Relaxed structures: Sc3S4

In Sc3S4, a fraction x of the Sc atoms was replaced by Lu. Every composition used one cell of 7 atoms with 3 of these sites, and the atoms and the lattice relaxed.

Sc3S4 (C2/m), relaxed in HSE06:
{"group": "C2/m", "cell": {"a": 12.177, "b": 3.67, "c": 6.395, "beta": 101.47}, "sites": [["S", "4i", 0.1247, 0.5, 0.8788], ["S", "4i", 0.1304, 0, 0.3649], ["Sc", "2a", 0, 0, 0], ["Sc", "4i", 0.2446, 0, 0.7427]]}

Sc3S4 (C2/m), relaxed in HSE12s:
{"group": "C2/m", "cell": {"a": 12.17, "b": 3.669, "c": 6.396, "beta": 101.5}, "sites": [["S", "4i", 0.1248, 0.5, 0.8795], ["S", "4i", 0.1308, 0, 0.3643], ["Sc", "2a", 0, 0, 0], ["Sc", "4i", 0.2442, 0, 0.7424]]}

LuSc2S4 (C2/m), relaxed in PBEsol:
{"group": "C2/m", "cell": {"a": 12.339, "b": 3.676, "c": 6.32, "beta": 100.45}, "sites": [["Lu", "2a", 0, 0, 0], ["S", "4i", 0.1282, 0.5, 0.8742], ["S", "4i", 0.1305, 0, 0.3736], ["Sc", "4i", 0.2485, 0, 0.7425]]}

LuSc2S4 (C2/m), relaxed in HSE06:
{"group": "C2/m", "cell": {"a": 12.518, "b": 3.72, "c": 6.408, "beta": 100.7}, "sites": [["Lu", "2a", 0, 0, 0], ["S", "4i", 0.1294, 0.5, 0.8779], ["S", "4i", 0.1334, 0, 0.3706], ["Sc", "4i", 0.2468, 0, 0.742]]}

LuSc2S4 (C2/m), relaxed in HSE12s:
{"group": "C2/m", "cell": {"a": 12.525, "b": 3.72, "c": 6.409, "beta": 100.7}, "sites": [["Lu", "2a", 0, 0, 0], ["S", "4i", 0.1298, 0.5, 0.8786], ["S", "4i", 0.134, 0, 0.3702], ["Sc", "4i", 0.2464, 0, 0.7419]]}

Lu2ScS4 (Cm), relaxed in PBEsol:
{"group": "Cm", "cell": {"a": 12.405, "b": 3.726, "c": 6.444, "beta": 100.86}, "sites": [["Lu", "2a", 0.2466, 0, 0.7414], ["Lu", "2a", 0.4976, 0.5, 0.0021], ["S", "2a", 0.1251, 0.5, 0.8812], ["S", "2a", 0.1315, 0, 0.3643], ["S", "2a", 0.3724, 0.5, 0.625], ["S", "2a", 0.3731, 0, 0.13], ["Sc", "2a", 0.2536, 0.5, 0.2561]]}

Lu3S4 (C2/m), relaxed in r2SCAN:
{"group": "C2/m", "cell": {"a": 12.606, "b": 3.816, "c": 6.649, "beta": 101.4}, "sites": [["Lu", "2a", 0, 0, 0], ["Lu", "4i", 0.2431, 0, 0.7417], ["S", "4i", 0.1245, 0.5, 0.8802], ["S", "4i", 0.1309, 0, 0.3639]]}

Lu3S4 (C2/m), relaxed in HSE06:
{"group": "C2/m", "cell": {"a": 12.646, "b": 3.832, "c": 6.693, "beta": 101.66}, "sites": [["Lu", "2a", 0, 0, 0], ["Lu", "4i", 0.2421, 0, 0.742], ["S", "4i", 0.1247, 0.5, 0.8813], ["S", "4i", 0.1318, 0, 0.3626]]}

Lu3S4 (C2/m), relaxed in HSE12s:
{"group": "C2/m", "cell": {"a": 12.657, "b": 3.836, "c": 6.706, "beta": 101.73}, "sites": [["Lu", "2a", 0, 0, 0], ["Lu", "4i", 0.2416, 0, 0.7417], ["S", "4i", 0.1248, 0.5, 0.8823], ["S", "4i", 0.1324, 0, 0.3617]]}
